Relaxed structures from a DFT study of Mg at the Σ13 (320)[001] symmetric tilt grain boundary in fcc Cu

They can include metastable forms and reference structures, such as a clean host or a free molecule. Learned potentials proposed many of the starting structures, and made any amorphous part.

A bicrystal and its third vector (Cu149Mg), relaxed in r2SCAN:
150
Lattice="5.3635 6.4461 0 -5.3635 6.4461 0 0 0 25.4385" pbc="T T T"
Cu -1.787 2.505 0
Cu 1.788 2.506 0
Cu -3.575 6.277 0
Cu 0 6.279 0
Cu 3.576 6.279 0
Cu 0 8.951 0
Cu -1.787 4.929 1.137
Cu 1.788 4.93 1.137
Cu -0.001 11.375 1.137
Cu 0.001 1.009 1.28
Cu -1.788 7.454 1.28
Cu 1.788 7.456 1.279
Cu 0.001 3.43 1.754
Cu -1.789 9.876 1.754
Cu 1.788 9.878 1.753
Cu -3.576 5.953 2.462
Cu 0 5.953 2.463
Cu 3.575 5.953 2.463
Cu -3.576 8.445 2.738
Cu 0 8.446 2.737
Cu 3.576 8.446 2.738
Cu -1.786 4.425 3.45
Cu 1.788 4.425 3.452
Cu -0.001 10.871 3.45
Cu 0 0.506 3.839
Cu -1.787 6.952 3.838
Cu 1.788 6.953 3.839
Cu 0.001 2.955 4.312
Cu -1.79 9.401 4.312
Cu 1.788 9.403 4.311
Cu -3.575 5.437 4.902
Cu 0.003 5.438 4.905
Cu 3.575 5.438 4.905
Cu -3.576 7.929 5.296
Cu -0.001 7.931 5.295
Cu 3.576 7.931 5.295
Cu -1.784 3.943 5.877
Cu 1.788 3.942 5.884
Cu -0.003 10.389 5.878
Cu -1.786 6.429 6.341
Cu 1.788 6.432 6.345
Cu -0.002 12.875 6.342
Cu 0.003 2.468 6.804
Cu -1.792 8.915 6.804
Cu 1.788 8.917 6.801
Cu -3.575 4.929 7.378
Cu 0.006 4.932 7.39
Cu 3.57 4.932 7.39
Cu -3.576 7.414 7.785
Cu -0.001 7.423 7.784
Cu 3.575 7.423 7.784
Cu -1.779 3.461 8.352
Cu 1.788 3.454 8.378
Cu -0.008 9.908 8.352
Cu -1.786 5.908 8.845
Cu -0.001 12.354 8.845
Cu 1.788 5.909 8.855
Cu 0.01 1.979 9.24
Cu -1.798 8.425 9.24
Cu 1.788 8.44 9.236
Cu -3.575 4.432 9.916
Cu 0.014 4.415 9.946
Cu 3.562 4.415 9.947
Cu 0.002 6.905 10.23
Cu 3.574 6.904 10.23
Cu -3.575 6.909 10.251
Cu -1.779 2.975 10.849
Cu -0.009 9.421 10.85
Cu 1.788 2.975 10.961
Cu -1.76 5.436 11.401
Cu 1.788 5.383 11.438
Cu -0.027 11.882 11.402
Cu -0.021 1.503 11.577
Cu -1.767 7.95 11.577
Cu 1.788 7.894 11.56
Cu -0.056 3.907 12.72
Cu 0.009 6.583 12.721
Cu 3.568 6.583 12.72
Cu -3.575 6.652 12.72
Mg 1.789 10.347 12.72
Cu -1.733 10.354 12.72
Cu -0.02 1.503 13.864
Cu -1.766 7.949 13.864
Cu 1.788 7.894 13.881
Cu -1.76 5.436 14.04
Cu 1.788 5.383 14.003
Cu -0.027 11.882 14.039
Cu 1.789 2.974 14.48
Cu -1.778 2.974 14.591
Cu -0.008 9.421 14.591
Cu -3.575 6.908 15.19
Cu 0.003 6.904 15.211
Cu 3.574 6.904 15.211
Cu -3.575 4.431 15.524
Cu 0.014 4.414 15.493
Cu 3.562 4.414 15.493
Cu 0.011 1.978 16.201
Cu -1.797 8.424 16.201
Cu 1.788 8.439 16.204
Cu -1.786 5.907 16.595
Cu 1.788 5.908 16.585
Cu -0.001 12.353 16.595
Cu -1.779 3.461 17.087
Cu 1.788 3.454 17.061
Cu -0.008 9.907 17.087
Cu -3.575 7.414 17.656
Cu 0 7.422 17.656
Cu 3.577 7.423 17.656
Cu 0.006 4.931 18.049
Cu 3.57 4.931 18.049
Cu -3.576 4.929 18.061
Cu 0.004 2.468 18.635
Cu -1.791 8.914 18.635
Cu 1.788 8.917 18.639
Cu -1.786 6.428 19.098
Cu 1.788 6.432 19.095
Cu -0.002 12.875 19.098
Cu -1.785 3.942 19.562
Cu 1.788 3.942 19.555
Cu -0.003 10.389 19.562
Cu -3.575 7.929 20.143
Cu 0 7.931 20.145
Cu 3.577 7.931 20.145
Cu -3.576 5.438 20.536
Cu 0.002 5.438 20.533
Cu 3.574 5.438 20.534
Cu 0.002 2.955 21.127
Cu -1.789 9.401 21.127
Cu 1.788 9.403 21.129
Cu 0 0.506 21.6
Cu -1.787 6.952 21.6
Cu 1.788 6.953 21.599
Cu -1.786 4.426 21.988
Cu 1.788 4.425 21.986
Cu -0.001 10.872 21.988
Cu -3.575 8.446 22.701
Cu 0 8.446 22.702
Cu 3.576 8.446 22.701
Cu -3.576 5.953 22.977
Cu 0 5.954 22.976
Cu 3.575 5.954 22.976
Cu 0.001 3.43 23.684
Cu -1.789 9.876 23.684
Cu 1.788 9.878 23.685
Cu 0.001 1.009 24.158
Cu -1.788 7.454 24.158
Cu 1.788 7.456 24.159
Cu -1.787 4.929 24.301
Cu 1.788 4.93 24.301
Cu -0.001 11.375 24.301

A bicrystal and its third vector (Cu49Mg), relaxed in r2SCAN:
50
Lattice="3.5757 0 0 1.7878 6.4461 0 -0.0001 0.0001 25.6249" pbc="T T T"
Cu 1.788 2.507 0.001
Cu 3.576 6.28 0.001
Cu 1.788 4.931 1.138
Cu 3.576 1.01 1.283
Cu 3.576 3.432 1.761
Cu 3.576 5.956 2.465
Cu 1.788 2.001 2.746
Cu 1.788 4.428 3.454
Cu 3.576 0.51 3.847
Cu 3.576 2.959 4.322
Cu 3.576 5.445 4.908
Cu 1.788 1.49 5.31
Cu 1.788 3.95 5.882
Cu 1.788 6.438 6.355
Cu 3.576 2.475 6.823
Cu 3.576 4.943 7.39
Cu 1.788 0.98 7.809
Cu 1.788 3.472 8.358
Cu 1.788 5.921 8.867
Cu 3.576 1.989 9.266
Cu 3.576 4.446 9.94
Cu 1.788 0.476 10.279
Cu 1.788 2.979 10.84
Cu 1.788 5.47 11.438
Cu 3.576 1.5 11.634
Cu 1.788 0.227 12.813
Mg 3.576 3.926 12.813
Cu 3.576 1.5 13.992
Cu 1.788 5.469 14.188
Cu 1.788 2.979 14.786
Cu 1.788 0.475 15.347
Cu 3.576 4.445 15.686
Cu 3.576 1.988 16.36
Cu 1.788 5.921 16.759
Cu 1.788 3.472 17.268
Cu 1.788 0.979 17.817
Cu 3.576 4.943 18.236
Cu 3.576 2.475 18.803
Cu 1.788 6.438 19.272
Cu 1.788 3.95 19.744
Cu 1.788 1.49 20.316
Cu 3.576 5.445 20.718
Cu 3.576 2.96 21.304
Cu 3.576 0.511 21.78
Cu 1.788 4.429 22.173
Cu 1.788 2.002 22.88
Cu 3.576 5.957 23.161
Cu 3.576 3.432 23.865
Cu 3.576 1.011 24.344
Cu 1.788 4.931 24.488
